Relaxed structures from a DFT study of an adlayer of CH3C on Mo(111)

They can include metastable forms and reference structures, such as a clean host or a free molecule. Learned potentials proposed many of the starting structures, and made any amorphous part.

A slab (C2H3Mo84), relaxed in rev-vdW-DF2 with the first 42 atoms held:
89
Lattice="11.7814 0 0 -5.8907 10.203 0 0 0 27.5" pbc="T T F"
Mo 9.257 0.486 6
Mo 1.683 1.943 6
Mo 5.891 3.401 6
Mo -1.683 4.859 6
Mo 2.525 6.316 6
Mo 6.732 7.774 6
Mo -0.841 9.231 6
Mo 6.732 0.972 6.909
Mo -0.841 2.429 6.909
Mo 3.366 3.887 6.909
Mo 7.574 5.344 6.909
Mo 0 6.802 6.909
Mo 4.208 8.26 6.909
Mo -3.366 9.717 6.909
Mo 0 0 7.818
Mo 4.208 1.458 7.818
Mo 8.415 2.915 7.818
Mo 0.842 4.373 7.818
Mo 5.049 5.83 7.818
Mo -2.525 7.288 7.818
Mo 1.683 8.745 7.818
Mo 9.257 0.486 8.727
Mo 1.683 1.943 8.727
Mo 5.891 3.401 8.727
Mo -1.683 4.859 8.727
Mo 2.525 6.316 8.727
Mo 6.732 7.774 8.727
Mo -0.841 9.231 8.727
Mo 6.732 0.972 9.636
Mo -0.841 2.429 9.636
Mo 3.366 3.887 9.636
Mo 7.574 5.344 9.636
Mo 0 6.802 9.636
Mo 4.208 8.26 9.636
Mo -3.366 9.717 9.636
Mo 0 0 10.545
Mo 4.208 1.458 10.545
Mo 8.415 2.915 10.545
Mo 0.842 4.373 10.545
Mo 5.049 5.83 10.545
Mo -2.525 7.288 10.545
Mo 1.683 8.745 10.545
Mo 9.251 0.489 11.462
Mo 1.686 1.943 11.467
Mo 5.884 3.396 11.461
Mo -1.671 4.857 11.464
Mo 2.523 6.314 11.465
Mo 6.739 7.778 11.455
Mo -0.846 9.239 11.471
Mo 6.723 0.964 12.406
Mo -0.837 2.422 12.401
Mo 3.364 3.887 12.391
Mo 7.578 5.337 12.389
Mo -0.003 6.794 12.401
Mo 4.199 8.253 12.387
Mo -3.366 9.718 12.407
Mo 4.18 1.476 13.318
Mo 8.414 2.914 13.281
Mo 0.861 4.355 13.304
Mo 5.068 5.851 13.269
Mo -2.52 7.285 13.286
Mo 1.663 8.746 13.289
Mo 5.874 10.193 13.285
Mo 9.219 0.478 14.277
Mo 5.917 3.375 14.27
Mo -1.675 4.853 14.286
Mo 2.481 6.324 14.281
Mo 6.735 7.77 14.265
Mo -0.848 9.231 14.307
Mo 1.639 1.918 14.364
Mo 6.718 0.959 15.045
Mo -0.904 2.407 15.027
Mo 3.485 4.037 15.035
Mo 7.582 5.332 15.005
Mo -0.017 6.782 15.041
Mo 4.191 8.257 15.002
Mo -3.382 9.661 15.027
Mo 1.67 8.741 15.745
Mo 5.841 10.153 15.735
Mo 4.118 1.488 15.757
Mo 8.416 2.923 15.75
Mo 0.828 4.298 15.816
Mo 5.101 5.878 15.752
Mo -2.523 7.274 15.75
C 2.333 2.757 16.254
C 1.764 2.691 17.652
H 0.794 3.291 17.776
H 1.449 1.669 17.933
H 2.45 3.094 18.414

A slab (C2H3Mo84), relaxed in rev-vdW-DF2 with the first 42 atoms held:
89
Lattice="11.7814 0 0 -5.8907 10.203 0 0 0 27.5" pbc="T T F"
Mo 9.257 0.486 6
Mo 1.683 1.943 6
Mo 5.891 3.401 6
Mo -1.683 4.859 6
Mo 2.525 6.316 6
Mo 6.732 7.774 6
Mo -0.841 9.231 6
Mo 6.732 0.972 6.909
Mo -0.841 2.429 6.909
Mo 3.366 3.887 6.909
Mo 7.574 5.344 6.909
Mo 0 6.802 6.909
Mo 4.208 8.26 6.909
Mo -3.366 9.717 6.909
Mo 0 0 7.818
Mo 4.208 1.458 7.818
Mo 8.415 2.915 7.818
Mo 0.842 4.373 7.818
Mo 5.049 5.83 7.818
Mo -2.525 7.288 7.818
Mo 1.683 8.745 7.818
Mo 9.257 0.486 8.727
Mo 1.683 1.943 8.727
Mo 5.891 3.401 8.727
Mo -1.683 4.859 8.727
Mo 2.525 6.316 8.727
Mo 6.732 7.774 8.727
Mo -0.841 9.231 8.727
Mo 6.732 0.972 9.636
Mo -0.841 2.429 9.636
Mo 3.366 3.887 9.636
Mo 7.574 5.344 9.636
Mo 0 6.802 9.636
Mo 4.208 8.26 9.636
Mo -3.366 9.717 9.636
Mo 0 0 10.545
Mo 4.208 1.458 10.545
Mo 8.415 2.915 10.545
Mo 0.842 4.373 10.545
Mo 5.049 5.83 10.545
Mo -2.525 7.288 10.545
Mo 1.683 8.745 10.545
Mo 9.249 0.489 11.454
Mo 1.69 1.942 11.466
Mo 5.887 3.394 11.469
Mo -1.687 4.869 11.465
Mo 2.522 6.311 11.463
Mo 6.735 7.774 11.466
Mo -0.841 9.236 11.466
Mo 6.726 0.965 12.407
Mo -0.842 2.433 12.39
Mo 3.372 3.877 12.405
Mo 7.577 5.343 12.403
Mo -0.002 6.804 12.401
Mo 4.212 8.249 12.389
Mo -3.372 9.708 12.39
Mo 11.744 0.008 13.271
Mo 4.199 1.425 13.32
Mo 8.408 2.922 13.286
Mo 0.835 4.376 13.283
Mo 5.049 5.813 13.289
Mo -2.526 7.317 13.304
Mo 1.69 8.736 13.287
Mo 9.248 0.495 14.263
Mo 1.685 1.981 14.275
Mo 5.89 3.396 14.302
Mo -1.692 4.872 14.288
Mo 2.542 6.294 14.28
Mo 6.728 7.735 14.283
Mo -0.81 9.206 14.365
Mo 6.78 0.987 15.028
Mo -0.844 2.444 15.006
Mo 3.372 3.882 15.041
Mo 7.587 5.346 15.041
Mo 0.038 6.759 15.029
Mo 4.209 8.245 15.006
Mo -3.573 9.745 15.03
Mo 5.042 5.812 15.748
Mo 1.732 8.729 15.736
Mo 11.696 0.025 15.755
Mo 4.217 1.362 15.759
Mo 8.414 2.928 15.752
Mo 0.821 4.375 15.752
Mo -2.468 7.311 15.816
C -1.887 9.392 16.252
C -1.573 8.93 17.656
H -1.618 7.789 17.784
H -0.534 9.158 17.956
H -2.275 9.329 18.406

A slab (C4H6Mo84), relaxed in rev-vdW-DF2 with the first 42 atoms held:
94
Lattice="11.7814 0 0 -5.8907 10.203 0 0 0 27.5" pbc="T T F"
Mo 9.257 0.486 6
Mo 1.683 1.943 6
Mo 5.891 3.401 6
Mo -1.683 4.859 6
Mo 2.525 6.316 6
Mo 6.732 7.774 6
Mo -0.841 9.231 6
Mo 6.732 0.972 6.909
Mo -0.841 2.429 6.909
Mo 3.366 3.887 6.909
Mo 7.574 5.344 6.909
Mo 0 6.802 6.909
Mo 4.208 8.26 6.909
Mo -3.366 9.717 6.909
Mo 0 0 7.818
Mo 4.208 1.458 7.818
Mo 8.415 2.915 7.818
Mo 0.842 4.373 7.818
Mo 5.049 5.83 7.818
Mo -2.525 7.288 7.818
Mo 1.683 8.745 7.818
Mo 9.257 0.486 8.727
Mo 1.683 1.943 8.727
Mo 5.891 3.401 8.727
Mo -1.683 4.859 8.727
Mo 2.525 6.316 8.727
Mo 6.732 7.774 8.727
Mo -0.841 9.231 8.727
Mo 6.732 0.972 9.636
Mo -0.841 2.429 9.636
Mo 3.366 3.887 9.636
Mo 7.574 5.344 9.636
Mo 0 6.802 9.636
Mo 4.208 8.26 9.636
Mo -3.366 9.717 9.636
Mo 0 0 10.545
Mo 4.208 1.458 10.545
Mo 8.415 2.915 10.545
Mo 0.842 4.373 10.545
Mo 5.049 5.83 10.545
Mo -2.525 7.288 10.545
Mo 1.683 8.745 10.545
Mo 9.252 0.492 11.471
Mo 1.671 1.943 11.458
Mo 5.906 3.396 11.466
Mo -1.691 4.853 11.46
Mo 2.545 6.318 11.456
Mo 6.727 7.776 11.471
Mo -0.842 9.237 11.452
Mo 6.734 0.969 12.406
Mo -0.848 2.422 12.395
Mo 3.378 3.874 12.389
Mo 7.571 5.337 12.397
Mo -0.002 6.796 12.374
Mo 4.206 8.259 12.404
Mo -3.386 9.709 12.388
Mo 11.737 0.023 13.31
Mo 4.191 1.446 13.279
Mo 8.417 2.915 13.342
Mo 0.865 4.394 13.263
Mo 5.082 5.806 13.304
Mo -2.521 7.319 13.273
Mo 1.682 8.729 13.284
Mo 1.674 1.909 14.249
Mo -1.682 4.863 14.242
Mo 2.546 6.303 14.25
Mo -0.863 9.224 14.249
Mo 5.869 3.361 14.335
Mo 6.684 7.792 14.287
Mo 9.219 0.453 14.353
Mo 6.662 0.889 15.027
Mo 3.327 3.856 15.01
Mo 7.699 5.494 15.046
Mo -0.001 6.795 14.986
Mo -3.418 9.715 15.027
Mo -0.725 2.589 15.05
Mo 4.194 8.181 15.051
Mo 4.156 1.407 15.744
Mo 1.64 8.68 15.745
Mo 11.66 0.016 15.814
Mo 8.363 2.856 15.803
Mo 0.896 4.432 15.763
Mo 5.069 5.713 15.82
Mo -2.492 7.348 15.757
C 9.885 1.306 16.26
C 6.609 4.147 16.252
C 6.004 4.087 17.636
C 9.925 0.713 17.651
H 5.017 4.665 17.742
H 4.774 10.047 17.769
H 8.964 0.246 17.937
H 5.702 3.062 17.919
H 10.225 1.446 18.419
H 6.667 4.507 18.411

A slab (C4H6Mo84), relaxed in rev-vdW-DF2 with the first 42 atoms held:
94
Lattice="11.7814 0 0 -5.8907 10.203 0 0 0 27.5" pbc="T T F"
Mo 9.257 0.486 6
Mo 1.683 1.943 6
Mo 5.891 3.401 6
Mo -1.683 4.859 6
Mo 2.525 6.316 6
Mo 6.732 7.774 6
Mo -0.841 9.231 6
Mo 6.732 0.972 6.909
Mo -0.841 2.429 6.909
Mo 3.366 3.887 6.909
Mo 7.574 5.344 6.909
Mo 0 6.802 6.909
Mo 4.208 8.26 6.909
Mo -3.366 9.717 6.909
Mo 0 0 7.818
Mo 4.208 1.458 7.818
Mo 8.415 2.915 7.818
Mo 0.842 4.373 7.818
Mo 5.049 5.83 7.818
Mo -2.525 7.288 7.818
Mo 1.683 8.745 7.818
Mo 9.257 0.486 8.727
Mo 1.683 1.943 8.727
Mo 5.891 3.401 8.727
Mo -1.683 4.859 8.727
Mo 2.525 6.316 8.727
Mo 6.732 7.774 8.727
Mo -0.841 9.231 8.727
Mo 6.732 0.972 9.636
Mo -0.841 2.429 9.636
Mo 3.366 3.887 9.636
Mo 7.574 5.344 9.636
Mo 0 6.802 9.636
Mo 4.208 8.26 9.636
Mo -3.366 9.717 9.636
Mo 0 0 10.545
Mo 4.208 1.458 10.545
Mo 8.415 2.915 10.545
Mo 0.842 4.373 10.545
Mo 5.049 5.83 10.545
Mo -2.525 7.288 10.545
Mo 1.683 8.745 10.545
Mo 9.249 0.49 11.469
Mo 1.683 1.949 11.452
Mo 5.889 3.405 11.475
Mo -1.696 4.856 11.457
Mo 2.536 6.313 11.463
Mo 6.727 7.769 11.459
Mo -0.823 9.233 11.456
Mo 6.73 0.97 12.408
Mo -0.859 2.418 12.391
Mo 3.372 3.888 12.407
Mo 7.565 5.341 12.392
Mo 0.012 6.791 12.39
Mo 4.205 8.252 12.395
Mo -3.367 9.711 12.374
Mo -0.001 0.022 13.273
Mo 4.202 1.445 13.288
Mo 8.372 2.937 13.324
Mo 0.828 4.364 13.279
Mo 5.05 5.835 13.322
Mo -2.502 7.308 13.265
Mo 1.717 8.723 13.301
Mo 1.654 1.935 14.243
Mo -1.684 4.828 14.25
Mo 6.728 7.767 14.244
Mo 9.213 0.503 14.29
Mo 2.508 6.28 14.336
Mo -0.824 9.225 14.256
Mo 5.842 3.38 14.377
Mo 6.71 0.901 15.048
Mo -0.873 2.421 15.025
Mo 3.286 3.809 15.027
Mo -0.04 6.771 15.006
Mo -3.368 9.708 14.985
Mo 7.685 5.5 15.05
Mo 4.324 8.387 15.057
Mo 4.159 1.395 15.747
Mo 0.794 4.323 15.746
Mo 0.034 0.046 15.755
Mo 8.288 2.959 15.763
Mo 4.984 5.798 15.826
Mo -2.464 7.341 15.763
Mo 1.717 8.639 15.816
C 6.489 4.261 16.274
C 3.213 7.053 16.284
C 2.549 7.016 17.643
C 5.93 4.199 17.675
H 1.571 7.617 17.72
H 4.956 4.797 17.794
H 2.211 5.997 17.914
H 5.622 3.179 17.972
H 6.614 4.615 18.433
H 3.195 7.417 18.442

A slab (C4H6Mo84), relaxed in rev-vdW-DF2 with the first 42 atoms held:
94
Lattice="11.7814 0 0 -5.8907 10.203 0 0 0 27.5" pbc="T T F"
Mo 9.257 0.486 6
Mo 1.683 1.943 6
Mo 5.891 3.401 6
Mo -1.683 4.859 6
Mo 2.525 6.316 6
Mo 6.732 7.774 6
Mo -0.841 9.231 6
Mo 6.732 0.972 6.909
Mo -0.841 2.429 6.909
Mo 3.366 3.887 6.909
Mo 7.574 5.344 6.909
Mo 0 6.802 6.909
Mo 4.208 8.26 6.909
Mo -3.366 9.717 6.909
Mo 0 0 7.818
Mo 4.208 1.458 7.818
Mo 8.415 2.915 7.818
Mo 0.842 4.373 7.818
Mo 5.049 5.83 7.818
Mo -2.525 7.288 7.818
Mo 1.683 8.745 7.818
Mo 9.257 0.486 8.727
Mo 1.683 1.943 8.727
Mo 5.891 3.401 8.727
Mo -1.683 4.859 8.727
Mo 2.525 6.316 8.727
Mo 6.732 7.774 8.727
Mo -0.841 9.231 8.727
Mo 6.732 0.972 9.636
Mo -0.841 2.429 9.636
Mo 3.366 3.887 9.636
Mo 7.574 5.344 9.636
Mo 0 6.802 9.636
Mo 4.208 8.26 9.636
Mo -3.366 9.717 9.636
Mo 0 0 10.545
Mo 4.208 1.458 10.545
Mo 8.415 2.915 10.545
Mo 0.842 4.373 10.545
Mo 5.049 5.83 10.545
Mo -2.525 7.288 10.545
Mo 1.683 8.745 10.545
Mo 9.272 0.481 11.466
Mo 1.675 1.938 11.46
Mo 5.911 3.403 11.456
Mo -1.688 4.861 11.471
Mo 2.525 6.322 11.452
Mo 6.728 7.78 11.472
Mo -0.854 9.231 11.457
Mo 6.744 0.959 12.389
Mo -0.844 2.422 12.397
Mo 3.363 3.881 12.374
Mo 7.572 5.344 12.404
Mo -0.02 6.794 12.388
Mo 4.21 8.257 12.406
Mo -3.373 9.71 12.395
Mo 0.002 0 13.342
Mo 4.231 1.479 13.263
Mo 8.449 2.891 13.303
Mo 0.845 4.404 13.273
Mo 5.048 5.814 13.284
Mo -2.569 7.311 13.309
Mo 1.667 8.734 13.279
Mo 1.684 1.948 14.243
Mo 2.503 6.309 14.25
Mo -0.851 9.197 14.249
Mo 9.235 0.446 14.335
Mo 5.912 3.388 14.25
Mo -1.732 4.877 14.287
Mo 6.695 7.742 14.354
Mo 6.694 0.941 15.009
Mo -0.716 2.578 15.047
Mo 3.365 3.88 14.986
Mo -0.052 6.8 15.027
Mo 4.137 8.177 15.027
Mo 7.56 5.266 15.051
Mo -3.249 9.877 15.05
Mo 5.006 5.765 15.745
Mo 1.632 8.696 15.743
Mo 4.262 1.516 15.762
Mo 8.435 2.797 15.82
Mo 0.874 4.433 15.757
Mo -2.646 7.305 15.813
Mo 5.838 10.143 15.804
C 9.976 1.231 16.252
C -4.419 8.595 16.261
C 9.37 1.171 17.637
H 8.384 1.751 17.742
C -4.377 8.001 17.652
H -3.644 7.126 17.766
H 9.065 0.146 17.918
H 6.441 7.54 17.94
H 10.034 1.588 18.412
H -4.071 8.731 18.419

A slab (C4H6Mo84), relaxed in rev-vdW-DF2 with the first 42 atoms held:
94
Lattice="11.7814 0 0 -5.8907 10.203 0 0 0 27.5" pbc="T T F"
Mo 9.257 0.486 6
Mo 1.683 1.943 6
Mo 5.891 3.401 6
Mo -1.683 4.859 6
Mo 2.525 6.316 6
Mo 6.732 7.774 6
Mo -0.841 9.231 6
Mo 6.732 0.972 6.909
Mo -0.841 2.429 6.909
Mo 3.366 3.887 6.909
Mo 7.574 5.344 6.909
Mo 0 6.802 6.909
Mo 4.208 8.26 6.909
Mo -3.366 9.717 6.909
Mo 0 0 7.818
Mo 4.208 1.458 7.818
Mo 8.415 2.915 7.818
Mo 0.842 4.373 7.818
Mo 5.049 5.83 7.818
Mo -2.525 7.288 7.818
Mo 1.683 8.745 7.818
Mo 9.257 0.486 8.727
Mo 1.683 1.943 8.727
Mo 5.891 3.401 8.727
Mo -1.683 4.859 8.727
Mo 2.525 6.316 8.727
Mo 6.732 7.774 8.727
Mo -0.841 9.231 8.727
Mo 6.732 0.972 9.636
Mo -0.841 2.429 9.636
Mo 3.366 3.887 9.636
Mo 7.574 5.344 9.636
Mo 0 6.802 9.636
Mo 4.208 8.26 9.636
Mo -3.366 9.717 9.636
Mo 0 0 10.545
Mo 4.208 1.458 10.545
Mo 8.415 2.915 10.545
Mo 0.842 4.373 10.545
Mo 5.049 5.83 10.545
Mo -2.525 7.288 10.545
Mo 1.683 8.745 10.545
Mo 2.535 6.323 11.45
Mo 9.264 0.486 11.47
Mo 1.674 1.939 11.462
Mo 5.898 3.392 11.466
Mo -1.684 4.847 11.455
Mo 6.728 7.786 11.471
Mo -0.847 9.239 11.464
Mo 6.735 0.969 12.401
Mo -0.839 2.425 12.39
Mo 3.367 3.879 12.39
Mo 7.566 5.334 12.389
Mo -0.008 6.807 12.372
Mo 4.209 8.27 12.409
Mo -3.37 9.714 12.399
Mo -0.003 0.023 13.34
Mo 4.182 1.449 13.296
Mo 8.435 2.889 13.308
Mo 0.859 4.406 13.269
Mo 5.05 5.825 13.283
Mo -2.532 7.256 13.267
Mo 1.675 8.75 13.288
Mo -1.726 4.865 14.249
Mo 2.536 6.338 14.24
Mo 9.219 0.456 14.346
Mo 1.702 1.961 14.315
Mo 5.891 3.388 14.274
Mo 6.691 7.766 14.28
Mo -0.847 9.25 14.263
Mo 6.662 0.975 15.049
Mo -0.761 2.613 15.037
Mo 3.385 3.929 15.013
Mo 7.547 5.319 15.021
Mo -0.006 6.813 14.982
Mo 4.183 8.21 15.048
Mo -3.315 9.508 15.051
Mo 0.866 4.478 15.746
Mo 1.644 8.705 15.745
Mo -0.014 0.141 15.794
Mo 4.127 1.506 15.823
Mo 8.406 2.825 15.828
Mo 5.052 5.812 15.761
Mo -2.513 7.204 15.759
C 2.015 0.941 16.242
C 9.927 1.254 16.263
C 2.247 1.507 17.624
C 9.343 1.205 17.657
H 3.255 2.049 17.74
H 8.381 1.816 17.78
H 9.018 0.187 17.941
H 1.526 2.304 17.883
H 2.248 0.732 18.408
H 10.031 1.602 18.423

A slab (C8H12Mo84), relaxed in rev-vdW-DF2 with the first 42 atoms held:
104
Lattice="11.7814 0 0 -5.8907 10.203 0 0 0 27.5" pbc="T T F"
Mo 9.257 0.486 6
Mo 1.683 1.943 6
Mo 5.891 3.401 6
Mo -1.683 4.859 6
Mo 2.525 6.316 6
Mo 6.732 7.774 6
Mo -0.841 9.231 6
Mo 6.732 0.972 6.909
Mo -0.841 2.429 6.909
Mo 3.366 3.887 6.909
Mo 7.574 5.344 6.909
Mo 0 6.802 6.909
Mo 4.208 8.26 6.909
Mo -3.366 9.717 6.909
Mo 0 0 7.818
Mo 4.208 1.458 7.818
Mo 8.415 2.915 7.818
Mo 0.842 4.373 7.818
Mo 5.049 5.83 7.818
Mo -2.525 7.288 7.818
Mo 1.683 8.745 7.818
Mo 9.257 0.486 8.727
Mo 1.683 1.943 8.727
Mo 5.891 3.401 8.727
Mo -1.683 4.859 8.727
Mo 2.525 6.316 8.727
Mo 6.732 7.774 8.727
Mo -0.841 9.231 8.727
Mo 6.732 0.972 9.636
Mo -0.841 2.429 9.636
Mo 3.366 3.887 9.636
Mo 7.574 5.344 9.636
Mo 0 6.802 9.636
Mo 4.208 8.26 9.636
Mo -3.366 9.717 9.636
Mo 0 0 10.545
Mo 4.208 1.458 10.545
Mo 8.415 2.915 10.545
Mo 0.842 4.373 10.545
Mo 5.049 5.83 10.545
Mo -2.525 7.288 10.545
Mo 1.683 8.745 10.545
Mo 9.259 0.484 11.466
Mo 1.679 1.946 11.451
Mo 5.906 3.404 11.464
Mo -1.694 4.862 11.461
Mo 2.537 6.314 11.454
Mo 6.722 7.771 11.461
Mo -0.832 9.234 11.453
Mo 6.744 0.964 12.401
Mo -0.859 2.418 12.39
Mo 3.37 3.881 12.383
Mo 7.566 5.345 12.392
Mo 0 6.79 12.378
Mo 4.208 8.257 12.38
Mo -3.376 9.708 12.373
Mo 0.005 0.037 13.299
Mo 4.224 1.456 13.273
Mo 8.421 2.922 13.332
Mo 0.838 4.39 13.273
Mo 5.063 5.818 13.339
Mo -2.533 7.34 13.279
Mo 1.708 8.71 13.3
Mo 1.653 1.931 14.219
Mo -1.713 4.86 14.238
Mo -0.83 9.189 14.225
Mo 9.214 0.468 14.325
Mo 5.887 3.348 14.306
Mo 2.506 6.266 14.275
Mo 6.701 7.772 14.294
Mo 6.691 0.848 15.033
Mo 3.319 3.807 14.993
Mo -0.079 6.793 15.017
Mo 4.262 8.303 15.018
Mo -3.289 9.851 15.032
Mo -0.764 2.581 15.067
Mo 7.683 5.443 15.05
Mo 4.21 1.445 15.765
Mo 8.362 2.84 15.84
Mo 0.834 4.395 15.757
Mo 4.991 5.699 15.808
Mo -2.628 7.37 15.842
Mo 1.671 8.579 15.826
Mo 5.841 10.2 15.844
C 9.919 1.252 16.284
C 6.571 4.135 16.261
C 3.223 6.981 16.27
C -4.455 8.62 16.299
C 9.953 0.593 17.643
C 6.58 3.534 17.649
C 2.587 6.917 17.637
C -4.39 7.912 17.631
H -3.623 7.048 17.694
H 1.607 7.511 17.737
H 4.818 9.928 17.726
H 7.31 2.656 17.765
H 8.996 0.096 17.897
H 5.61 3.078 17.927
H 2.269 5.892 17.912
H 6.448 7.385 17.874
H 6.878 4.255 18.43
H 3.244 7.312 18.432
H 10.237 1.288 18.451
H -4.115 8.589 18.457

A slab (C8H12Mo84), relaxed in rev-vdW-DF2 with the first 42 atoms held:
104
Lattice="11.7814 0 0 -5.8907 10.203 0 0 0 27.5" pbc="T T F"
Mo 9.257 0.486 6
Mo 1.683 1.943 6
Mo 5.891 3.401 6
Mo -1.683 4.859 6
Mo 2.525 6.316 6
Mo 6.732 7.774 6
Mo -0.841 9.231 6
Mo 6.732 0.972 6.909
Mo -0.841 2.429 6.909
Mo 3.366 3.887 6.909
Mo 7.574 5.344 6.909
Mo 0 6.802 6.909
Mo 4.208 8.26 6.909
Mo -3.366 9.717 6.909
Mo 0 0 7.818
Mo 4.208 1.458 7.818
Mo 8.415 2.915 7.818
Mo 0.842 4.373 7.818
Mo 5.049 5.83 7.818
Mo -2.525 7.288 7.818
Mo 1.683 8.745 7.818
Mo 9.257 0.486 8.727
Mo 1.683 1.943 8.727
Mo 5.891 3.401 8.727
Mo -1.683 4.859 8.727
Mo 2.525 6.316 8.727
Mo 6.732 7.774 8.727
Mo -0.841 9.231 8.727
Mo 6.732 0.972 9.636
Mo -0.841 2.429 9.636
Mo 3.366 3.887 9.636
Mo 7.574 5.344 9.636
Mo 0 6.802 9.636
Mo 4.208 8.26 9.636
Mo -3.366 9.717 9.636
Mo 0 0 10.545
Mo 4.208 1.458 10.545
Mo 8.415 2.915 10.545
Mo 0.842 4.373 10.545
Mo 5.049 5.83 10.545
Mo -2.525 7.288 10.545
Mo 1.683 8.745 10.545
Mo -0.845 9.234 11.449
Mo 9.273 0.488 11.461
Mo 1.674 1.946 11.461
Mo 5.9 3.401 11.454
Mo -1.691 4.858 11.458
Mo 2.533 6.317 11.455
Mo 6.733 7.769 11.467
Mo 6.739 0.971 12.382
Mo -0.849 2.429 12.391
Mo 3.364 3.873 12.383
Mo 7.578 5.34 12.383
Mo -0.008 6.791 12.372
Mo 4.216 8.254 12.404
Mo -3.386 9.706 12.39
Mo 0.009 0.011 13.329
Mo 4.208 1.472 13.275
Mo 8.432 2.907 13.322
Mo 0.827 4.421 13.282
Mo 5.073 5.794 13.314
Mo -2.52 7.324 13.299
Mo 1.697 8.744 13.27
Mo 1.656 1.949 14.245
Mo 2.534 6.272 14.231
Mo -0.87 9.217 14.212
Mo 9.257 0.436 14.308
Mo 5.882 3.343 14.303
Mo -1.715 4.855 14.292
Mo 6.691 7.764 14.326
Mo 6.693 0.885 14.99
Mo 3.287 3.868 15.018
Mo 7.638 5.385 15.026
Mo 0.073 6.937 15.034
Mo 4.157 8.157 15.024
Mo -0.754 2.517 15.057
Mo -3.288 9.868 15.062
Mo 4.204 1.476 15.757
Mo 8.372 2.77 15.831
Mo 0.732 4.457 15.839
Mo 5.06 5.672 15.771
Mo -2.577 7.288 15.847
Mo 1.68 8.734 15.763
Mo 5.851 10.143 15.844
C 9.935 1.196 16.29
C 6.613 4.057 16.274
C -1.089 5.707 16.302
C -4.389 8.544 16.286
C -1.026 4.995 17.631
C -4.351 7.884 17.645
C 9.975 0.552 17.657
C 6.606 3.478 17.667
H -0.257 4.131 17.693
H -3.591 7.02 17.727
H 4.835 9.887 17.747
H 7.336 2.601 17.793
H 9.02 0.062 17.93
H 5.634 3.026 17.946
H -1.968 4.467 17.874
H 6.478 7.38 17.9
H 6.896 4.211 18.441
H 10.265 1.257 18.456
H -0.751 5.67 18.459
H -4.069 8.58 18.453

A slab (C8H12Mo84), relaxed in rev-vdW-DF2 with the first 42 atoms held:
104
Lattice="11.7814 0 0 -5.8907 10.203 0 0 0 27.5" pbc="T T F"
Mo 9.257 0.486 6
Mo 1.683 1.943 6
Mo 5.891 3.401 6
Mo -1.683 4.859 6
Mo 2.525 6.316 6
Mo 6.732 7.774 6
Mo -0.841 9.231 6
Mo 6.732 0.972 6.909
Mo -0.841 2.429 6.909
Mo 3.366 3.887 6.909
Mo 7.574 5.344 6.909
Mo 0 6.802 6.909
Mo 4.208 8.26 6.909
Mo -3.366 9.717 6.909
Mo 0 0 7.818
Mo 4.208 1.458 7.818
Mo 8.415 2.915 7.818
Mo 0.842 4.373 7.818
Mo 5.049 5.83 7.818
Mo -2.525 7.288 7.818
Mo 1.683 8.745 7.818
Mo 9.257 0.486 8.727
Mo 1.683 1.943 8.727
Mo 5.891 3.401 8.727
Mo -1.683 4.859 8.727
Mo 2.525 6.316 8.727
Mo 6.732 7.774 8.727
Mo -0.841 9.231 8.727
Mo 6.732 0.972 9.636
Mo -0.841 2.429 9.636
Mo 3.366 3.887 9.636
Mo 7.574 5.344 9.636
Mo 0 6.802 9.636
Mo 4.208 8.26 9.636
Mo -3.366 9.717 9.636
Mo 0 0 10.545
Mo 4.208 1.458 10.545
Mo 8.415 2.915 10.545
Mo 0.842 4.373 10.545
Mo 5.049 5.83 10.545
Mo -2.525 7.288 10.545
Mo 1.683 8.745 10.545
Mo 9.244 0.487 11.463
Mo 1.693 1.944 11.452
Mo 5.883 3.401 11.46
Mo -1.675 4.862 11.455
Mo 2.526 6.317 11.469
Mo 6.725 7.777 11.45
Mo -0.823 9.232 11.466
Mo 6.723 0.972 12.39
Mo -0.842 2.418 12.381
Mo 3.369 3.883 12.38
Mo 7.565 5.335 12.374
Mo 0.009 6.791 12.401
Mo 4.191 8.247 12.392
Mo -3.358 9.713 12.381
Mo 0.002 0.023 13.271
Mo 4.222 1.447 13.316
Mo 8.405 2.969 13.279
Mo 0.867 4.338 13.3
Mo 5.05 5.859 13.303
Mo -2.511 7.289 13.273
Mo 1.687 8.748 13.355
Mo 9.234 0.488 14.239
Mo -1.674 4.819 14.233
Mo 6.7 7.759 14.215
Mo 1.674 1.896 14.268
Mo 5.859 3.39 14.295
Mo 2.484 6.289 14.325
Mo -0.857 9.185 14.309
Mo 6.843 1.069 15.048
Mo -0.918 2.42 15.012
Mo 3.415 3.906 15.037
Mo 7.651 5.478 15.034
Mo -0.046 6.686 15.031
Mo -3.417 9.644 14.99
Mo 4.309 8.42 15.061
Mo 0.002 0.026 15.759
Mo 4.143 1.34 15.83
Mo 8.315 2.99 15.841
Mo 0.849 4.21 15.822
Mo 4.991 5.814 15.839
Mo -2.526 7.277 15.765
Mo 1.62 8.662 15.82
C 2.366 2.588 16.305
C 6.488 4.241 16.295
C 3.195 7.102 16.26
C -0.178 9.98 16.256
C 1.661 2.526 17.639
C 6.554 3.544 17.633
C 3.203 6.481 17.639
H 7.32 2.68 17.702
H 0.688 3.134 17.707
H 3.937 5.599 17.741
C -0.752 9.911 17.652
H 4.172 0.314 17.783
H 1.311 1.502 17.886
H 5.608 3.026 17.884
H 2.232 6.017 17.901
H -1.068 8.889 17.939
H 5.827 0.103 18.42
H 3.501 7.19 18.43
H 2.291 2.896 18.468
H 6.83 4.229 18.452
